Relaxed surfaces of Ta3Re2Mg2Na (P4/mmm)

Miller indices refer to the conventional cell with roughly a = 3.2 Å, c = 16.0 Å. A slab's termination, or an adsorbate's site, needn't be the most stable one. Unless it was free, the lattice is the bulk crystal's, which may come from another functional.

A (001) slab (2 Mg, 1 Na, 2 Re and 3 Ta atoms), relaxed in r2SCAN with the first 3 atoms held:
8
Lattice="3.252 0 0 0 3.252 0 0 0 27.0755" pbc="T T F"
Ta 0 0 12.225
Ta 1.626 1.626 13.945
Re 0 0 15.314
Mg 1.626 1.626 7.454
Re 0 0 9.129
Ta 1.626 1.626 10.504
Mg 1.626 1.626 16.998
Na 0 0 19.61
